Relaxed surfaces of TbK5Cu4F32Ag4 (P4)

Miller indices refer to the conventional cell with roughly a = 8.2 Å, c = 11.2 Å. A slab's termination, or an adsorbate's site, needn't be the most stable one. Unless it was free, the lattice is the bulk crystal's, which may come from another functional.

A (110) slab (8 Ag, 8 Cu, 64 F, 10 K and 2 Tb atoms), relaxed in r2SCAN with the first 35 atoms held:
92
Lattice="11.1493 0 0 0 11.1193 0 0 0 26.7671" pbc="T T F"
F 1.066 3.551 11.606
F 4.359 8.83 11.638
Ag 8.405 2.803 11.721
K 0.227 0 11.778
K 5.506 0 11.778
Cu 2.701 2.845 11.753
K 5.327 5.56 11.778
Tb 11.099 5.56 11.778
Cu 2.701 8.274 11.802
Ag 8.405 8.317 11.835
F 4.359 2.29 11.917
F 1.066 7.568 11.95
F 9.753 3.91 12.624
F 7.065 3.764 12.722
F 7.074 9.315 12.785
F 9.699 9.297 12.822
F 2.166 1.663 12.946
F 3.295 7.122 13.008
F 3.295 4.329 13.34
F 9.753 6.406 13.427
F 2.166 9.951 13.441
F 7.074 1.007 13.582
F 9.699 1.044 13.6
F 7.065 6.504 13.574
F 1.066 5.388 13.786
F 4.359 10.98 14.067
Cu 2.701 5.535 14.492
Ag 8.405 5.503 14.535
Cu 2.701 0.024 14.623
Ag 8.405 0.057 14.58
K 5.307 2.78 14.558
K 5.307 8.339 14.558
F 4.359 5.699 15.048
F 1.066 0.172 15.329
F 9.699 4.516 15.515
F 6.973 6.378 7.983
F 3.069 9.8 7.998
F 2.121 4.324 8.052
F 9.638 6.545 8.118
F 7.904 2.074 8.179
F 4.287 5.444 8.336
F 7.34 10.552 8.274
K 5.295 8.372 8.656
K 5.228 2.883 8.778
F 0.937 10.896 8.796
Ag 8.332 5.578 9.044
Cu 2.719 5.559 9.09
Cu 2.638 11.079 9.103
Ag 8.496 0.602 9.226
F 4.376 0.272 9.364
F 1.125 5.755 9.884
F 6.993 4.515 9.984
F 3.385 6.844 10.124
F 2.252 1.291 10.208
F 9.691 4.701 10.194
F 9.02 10.28 10.359
F 9.614 1.803 10.49
F 3.328 4.03 10.588
F 2.154 9.5 10.687
F 7.049 7.433 10.782
F 7.025 1.815 10.854
F 9.749 7.22 10.934
F 7.049 4.586 15.534
F 7.073 10.173 15.546
F 3.28 1.295 15.709
F 2.142 6.701 15.676
F 9.729 10.228 15.651
F 9.951 1.795 16.277
F 9.609 7.213 16.297
F 3.52 9.675 16.315
F 7.261 1.803 16.425
F 6.962 7.318 16.539
F 2.401 3.821 16.885
K 0.334 5.564 17.225
Tb 10.96 0.038 17.288
Ag 8.413 8.314 17.297
Ag 8.637 2.8 17.362
F 4.305 7.636 17.385
Cu 2.805 8.502 17.417
F 4.55 2.799 17.543
K 5.438 5.325 17.535
K 5.64 0.115 17.563
Cu 2.87 2.304 17.648
F 1.385 9.555 17.607
F 1.179 1.788 17.823
F 9.934 9.235 18.081
F 9.984 3.784 18.276
F 7.314 3.733 18.369
F 7.199 9.329 18.353
F 3.345 0.875 18.531
F 2.095 7.314 18.464
F 9.657 0.79 18.684

A (110) slab (8 Ag, 8 Cu, 64 F, 10 K and 2 Tb atoms), relaxed in r2SCAN with the first 36 atoms held:
92
Lattice="11.1493 0 0 0 11.1193 0 0 0 28.9262" pbc="T T F"
F 9.753 9.47 12.523
F 7.065 9.323 12.621
F 9.699 3.738 12.721
F 7.074 3.755 12.684
F 2.166 7.223 12.845
F 3.295 1.562 12.907
F 3.295 9.889 13.239
F 9.753 0.847 13.326
F 2.166 4.392 13.34
F 7.065 0.945 13.473
F 7.074 6.567 13.481
F 9.699 6.604 13.499
F 1.066 10.947 13.685
F 4.359 5.42 13.966
Cu 2.701 11.095 14.391
Ag 8.405 11.062 14.434
K 5.307 2.78 14.456
Cu 2.701 5.584 14.522
Ag 8.405 5.617 14.479
K 5.307 8.339 14.456
F 4.359 0.139 14.947
F 1.066 5.732 15.228
F 7.065 4.615 15.44
F 7.074 10.112 15.432
F 9.699 10.075 15.414
F 2.166 1.168 15.573
F 9.753 4.713 15.587
F 3.295 6.79 15.674
F 3.295 3.998 16.006
F 2.166 9.456 16.068
F 7.074 1.805 16.229
F 9.699 1.822 16.192
F 7.065 7.356 16.292
F 9.753 7.209 16.39
F 1.066 3.551 17.064
F 4.359 8.83 17.097
F 1.779 10.405 7.53
F 3.592 0.41 8.788
Cu 1.96 11.048 9.097
F 0.231 10.751 9.53
F 3.268 9.398 10.347
F 1.772 3.798 10.661
F 7.098 7.308 10.743
F 9.762 7.372 10.725
F 2.068 0.608 10.763
F 7.049 1.769 10.805
F 9.724 1.548 10.857
K 5.078 0.116 11.21
F 4.1 3.232 11.345
K 5.469 5.463 11.475
F 1.091 9.095 11.525
Ag 8.412 8.306 11.683
Cu 2.726 8.407 11.675
Tb 0.032 0.049 11.77
Cu 2.496 2.717 11.818
Ag 8.399 2.665 11.807
K 0.212 5.573 11.843
F 4.34 7.76 11.829
F 0.873 2.139 12.305
Cu 2.695 2.832 17.196
Ag 8.405 2.806 17.176
K 5.354 5.558 17.232
Tb 11.101 5.555 17.236
Cu 2.725 8.221 17.198
K 5.536 0.003 17.299
Ag 8.4 8.295 17.31
K 0.062 0.109 17.42
F 4.348 2.265 17.377
F 1.083 7.57 17.396
F 9.764 3.889 18.08
F 7.062 3.733 18.212
F 2.132 1.648 18.345
F 7.051 9.25 18.306
F 9.716 9.241 18.279
F 3.344 7.103 18.429
F 8.923 1.057 18.914
F 3.387 4.288 18.869
F 9.753 6.373 18.865
F 1.154 5.393 19.14
F 7.056 6.468 19.138
F 6.322 0.622 19.693
Cu 2.749 5.57 19.92
Ag 8.46 5.461 20.035
K 5.412 3.025 20.149
Ag 8.069 11.001 20.188
K 5.477 8.087 20.398
F 4.325 5.629 20.679
F 9.755 10.402 20.773
F 9.819 4.536 20.931
F 2.179 6.799 20.978
F 7.153 4.657 21.163
F 7.165 9.792 21.376

A (101) slab (8 Ag, 8 Cu, 64 F, 10 K and 2 Tb atoms), relaxed in r2SCAN with the first 40 atoms held:
92
Lattice="7.8625 0 0 0 13.6428 0 0 0 29.0041" pbc="T T F"
F 4.495 2.37 12.131
F 7.261 2.359 12.13
F 1.905 5.344 12.468
F 4.281 9.769 12.467
K 3.931 13.448 12.7
K 0 13.465 12.712
Cu 1.936 10.223 12.753
Cu 5.961 10.203 12.781
Ag 5.873 3.438 12.926
Ag 1.909 3.484 12.86
K 3.931 7.032 12.986
F 1.938 1.589 13.221
F 7.628 10.666 13.155
F 4.481 4.493 13.675
F 7.295 4.456 13.82
F 1.93 8.818 13.817
F 5.452 11.398 13.963
F 2.214 11.284 14.124
F 5.925 0.895 14.205
F 5.933 8.414 14.389
F 1.765 3.766 14.799
F 0.602 0.125 15.297
F 3.367 0.13 15.307
F 1.299 6.34 15.422
F 6.321 6.2 15.62
F 6.097 3.112 15.727
F 3.581 7.462 15.739
K 0 11.183 15.913
Ag 1.99 1.238 16.046
Tb 0 4.539 16.038
Cu 1.902 7.904 16.041
K 3.931 11.346 16.028
Ag 5.953 1.191 16.112
Cu 5.926 7.884 16.07
F 0.234 8.411 16.353
F 5.919 12.952 16.471
F 5.649 9.532 16.609
F 0.568 2.422 16.705
F 3.381 2.297 16.788
F 2.411 9.418 16.77
F 5.994 5.644 7.588
F 5.746 13.418 8.119
F 6.527 10.879 8.481
F 0.821 4.841 8.804
F 1.435 10.711 9.034
F 3.503 4.664 9.213
F 6.187 7.865 9.16
F 0.898 7.507 9.425
K 4.228 2.2 9.531
K 0.143 2.254 9.535
Ag 6.051 5.88 9.454
Ag 2.186 6.007 9.454
F 3.779 11.709 9.546
Cu 6.12 12.366 9.456
F 0.487 12.997 9.53
Cu 2.122 12.294 9.579
F 6.087 3.953 9.729
Tb 7.637 9.375 9.836
F 2.693 0.237 10.086
F 3.548 7.126 10.158
F 5.835 0.077 10.578
F 6.611 11.311 10.843
F 2.045 3.12 10.977
F 6.087 6.064 11.357
F 1.448 9.22 11.353
F 6.513 8.909 11.667
F 1.934 11.684 11.723
F 1.846 12.07 17.408
F 1.568 4.765 17.662
F 5.881 7.417 17.765
F 6.616 4.559 17.948
F 5.955 1.481 17.976
F 2.043 7.191 18.142
F 7.085 11.057 18.518
F 4.417 11.463 18.732
F 2.193 0.637 18.756
F 4.393 5.203 18.954
Cu 2.033 5.709 19.127
Cu 6.05 5.742 19.17
K 3.891 8.815 19.195
K 0.122 8.764 19.304
Ag 2.042 12.442 19.298
Ag 5.991 12.451 19.287
K 3.873 2.455 19.435
F 7.727 6.175 19.472
F 1.93 10.546 19.749
F 7.57 13.321 19.856
F 4.884 0.097 20.129
F 2.041 4.272 20.094
F 5.557 6.952 20.331
F 2.437 6.722 20.484
F 2.275 12.857 21.118

A (111) slab (12 Ag, 12 Cu, 96 F, 15 K and 3 Tb atoms), relaxed in r2SCAN with the first 83 atoms held:
138
Lattice="11.1193 0 0 5.5596 12.4586 0 0 0 33.1021" pbc="T T F"
F 13.409 11.46 12.32
F 9.456 8.914 12.511
F 8.83 11.335 12.57
F 3.755 1.818 12.755
F 9.323 1.782 12.807
F 5.732 7.554 12.773
K 5.56 12.264 12.877
F 12.287 8.693 12.954
K 11.119 12.424 12.957
F 15.117 9.896 13.072
F 6.604 4.531 13.198
F 11.966 4.502 13.376
F 6.79 9.748 13.368
F 3.738 4.184 13.894
F 9.47 4.144 14.094
Cu 5.584 8.702 14.134
Ag 2.757 2.585 14.2
F 10.947 6.866 14.153
Ag 8.362 2.535 14.302
Cu 11.095 8.644 14.251
F 1.796 0.939 14.498
F 11.259 10.376 14.494
F 7.364 0.919 14.558
F 4.392 7.696 14.953
F 4.553 0.563 15.272
F 10.175 0.559 15.26
F 7.223 7.475 15.396
F 5.42 9.938 15.371
K 8.339 11.005 15.356
K 13.899 11.005 15.356
Tb 11.119 4.971 15.453
F 9.889 8.662 15.548
F 1.65 3.388 15.61
K 5.56 5.219 15.577
F 7.382 3.252 15.762
F 13.128 6.047 15.797
F 12.681 8.514 15.844
F 9.111 5.893 16.105
F 10.273 3.03 16.328
F 4.516 2.905 16.458
Ag 11.176 1.33 16.718
Cu 8.405 7.422 16.702
Cu 13.833 7.444 16.659
Ag 5.503 1.309 16.759
F 12.064 12.139 17.021
F 6.567 12.152 17.017
F 7.849 8.979 17.296
F 3.897 6.433 17.487
F 14.389 8.854 17.545
F 11.291 5.073 17.749
F 14.874 11.796 17.731
F 9.323 11.76 17.782
F 6.728 6.212 17.93
K 11.119 9.783 17.852
K 5.56 9.943 17.932
F 9.557 7.415 18.047
F 1.044 2.05 18.173
F 12.35 7.267 18.343
F 6.406 2.021 18.351
F 9.297 1.703 18.869
F 3.91 1.663 19.07
F 5.388 4.385 19.129
Cu 11.144 6.221 19.109
Ag 8.317 0.104 19.175
Cu 5.535 6.163 19.227
Ag 2.803 0.054 19.277
F 5.699 7.895 19.469
F 7.364 10.897 19.533
F 12.915 10.916 19.473
F 9.951 5.215 19.929
F 10.175 10.537 20.235
F 15.672 10.541 20.247
F 10.98 7.457 20.347
K 8.339 8.524 20.331
K 13.899 8.524 20.331
Tb 5.56 2.49 20.428
F 12.782 4.994 20.372
F 4.329 6.181 20.523
F 7.209 0.907 20.585
K 11.119 2.738 20.552
F 1.822 0.771 20.738
F 7.568 3.566 20.773
F 7.122 6.033 20.82
F 3.675 3.846 7.908
F 9.589 4.175 7.875
F 6.84 11.025 8.086
F 4.507 6.407 8.86
F 9.382 6.678 8.852
Ag 8.453 5.027 9.099
Ag 2.998 5.129 9.122
F 5.464 9.229 9.219
F 11.146 0.315 9.282
Cu 5.588 11.029 9.269
F 7.475 3.406 9.404
F 12.646 3.977 9.49
K 2.387 1.588 9.598
K 8.468 1.167 10.266
F 4.543 3.037 10.346
F 10.272 2.956 10.265
F 7.113 5.942 10.256
F 13.307 6.397 10.288
F 12.742 9.888 10.484
F 15.405 11.1 10.472
Tb 5.529 7.421 10.56
K 11.085 7.589 10.666
F 7.566 8.509 10.869
F 7.075 10.975 10.918
F 14.692 8.387 11.143
F 4.679 5.505 11.427
F 10.074 5.318 11.466
Cu 13.952 9.895 11.741
Ag 11.106 3.744 11.769
Ag 5.588 3.79 11.754
Cu 8.214 9.914 11.754
F 1.045 2.147 11.986
F 6.564 2.142 11.97
F 3.527 3.42 21.057
F 4.758 0.519 21.292
F 10.254 0.399 21.511
Cu 2.921 4.999 21.614
Cu 8.315 4.987 21.584
Ag 11.214 11.28 21.687
Ag 5.577 11.18 21.763
F 6.346 9.396 22.026
F 11.961 9.538 22.078
F 13.441 6.545 22.236
F 9.556 4.024 22.333
F 8.907 6.465 22.377
F 5.735 2.65 22.657
F 4.098 4.975 22.918
K 11.178 7.233 23.043
K 5.78 7.08 23.147
F 12.161 11.986 23.137
F 6.899 4.781 23.261
F 6.505 11.786 23.281
Cu 5.621 3.813 24.027
F 4.476 2.824 24.836
F 5.533 5.027 25.265

A (120) slab (12 Ag, 12 Cu, 96 F, 15 K and 3 Tb atoms), relaxed in r2SCAN with the first 72 atoms held:
138
Lattice="11.1493 0 0 0 17.5811 0 0 0 29.8005" pbc="T T F"
Cu 2.701 2.681 12.041
F 2.166 6.844 12.283
F 4.359 11.007 12.274
F 9.753 12.768 12.432
F 9.753 15.39 12.405
F 7.065 15.529 12.512
F 7.065 12.66 12.571
F 1.066 3.044 12.664
F 3.295 4.19 12.753
K 5.307 0 12.865
K 0.227 8.791 12.865
K 5.506 8.791 12.865
F 3.295 13.391 12.978
F 1.066 14.537 13.067
F 7.065 2.052 13.218
F 7.065 4.921 13.16
F 9.753 2.191 13.326
F 9.753 4.814 13.299
F 2.166 10.738 13.448
F 4.359 6.574 13.457
Cu 2.701 14.9 13.69
Ag 8.405 14.883 13.741
Cu 2.701 6.099 13.788
Ag 8.405 6.15 13.806
F 3.295 1.645 13.95
F 1.066 5.476 14.151
F 4.359 15.231 14.166
F 7.074 10.317 14.259
F 9.699 10.357 14.264
F 7.074 7.397 14.392
F 9.699 7.392 14.432
F 2.166 16.405 14.435
K 5.327 3.516 14.624
Tb 11.099 3.516 14.624
K 5.307 12.307 14.624
F 2.166 8.208 14.812
F 9.699 17.221 14.815
F 7.074 17.217 14.856
F 7.074 14.297 14.988
F 9.699 14.257 14.983
F 1.066 1.556 15.096
F 4.359 9.382 15.082
F 3.295 5.387 15.297
Ag 8.405 0.883 15.441
Cu 2.701 0.934 15.459
Ag 8.405 9.731 15.506
Cu 2.701 9.713 15.557
F 4.359 0.458 15.79
F 2.166 13.876 15.8
F 9.753 2.219 15.949
F 9.753 4.841 15.921
F 7.065 4.98 16.029
F 7.065 2.111 16.088
F 1.066 10.077 16.18
F 3.295 11.222 16.269
K 5.307 7.032 16.382
K 0.227 15.823 16.382
K 5.506 15.823 16.382
F 3.295 2.843 16.495
F 1.066 3.988 16.584
F 7.065 9.085 16.735
F 7.065 11.954 16.676
F 9.753 9.224 16.842
F 9.753 11.846 16.815
F 2.166 0.189 16.964
F 4.359 13.607 16.974
Cu 2.701 4.351 17.206
Ag 8.405 4.334 17.257
Cu 2.701 13.131 17.305
Ag 8.405 13.182 17.322
F 3.295 8.678 17.466
F 4.359 4.683 17.682
F 1.923 12.245 7.374
F 3.697 13.687 8.326
Cu 2.062 13.281 8.725
F 1.596 17.245 8.912
K 5.398 1.444 9.124
F 0.333 13.069 9.177
F 7.051 14.989 9.589
F 3.932 17.104 9.704
F 9.691 15.109 9.822
F 2.122 14.39 10.148
Ag 8.215 16.343 10.262
F 3.208 11.999 10.356
Cu 2.35 16.773 10.389
F 7.024 3.057 10.644
F 6.719 17.523 10.566
F 9.71 3.213 10.731
F 9.305 0.198 10.845
K 5.01 14.026 10.792
F 0.765 16.307 11.062
Tb 0.028 14.14 11.191
F 2.18 1.214 11.259
F 4.301 2.495 11.285
K 5.327 4.951 11.301
F 7.11 10.141 11.413
F 9.757 10.205 11.37
F 1.056 12.065 11.615
F 3.201 16.171 11.84
Ag 8.415 2.586 11.933
Ag 8.413 11.401 12.004
Cu 2.707 11.5 11.957
F 1.056 12.553 17.666
F 8.962 17.339 17.657
F 7.123 14.508 17.825
F 9.763 14.366 17.909
F 2.13 5.816 17.975
K 5.345 2.033 18.153
F 9.085 6.653 18.234
Tb 11.085 10.561 18.183
F 6.318 17.298 18.33
F 9.764 3.81 18.479
F 7.089 3.857 18.537
F 1.016 8.574 18.478
K 5.365 10.681 18.486
F 6.569 7.293 18.691
F 3.257 12.492 18.837
Cu 2.635 7.939 18.942
Ag 8.205 8.169 19.029
Ag 7.965 16.655 19.171
F 4.178 7.269 19.285
F 9.559 11.663 19.354
K 11.119 5.88 19.5
F 9.906 9.017 19.47
F 7.004 12.509 19.716
F 7.319 9.649 19.849
F 3.172 9.856 19.863
F 1.033 11.09 20.067
F 9.558 16.186 20.058
F 1.955 7.211 20.377
F 6.917 15.984 20.636
Cu 2.712 11.361 20.658
Ag 8.366 11.842 20.923
F 4.366 11.543 21.174
K 5.459 13.902 21.332
F 2.298 12.828 21.473
F 9.684 11.186 22.082
F 7.207 12.23 22.376
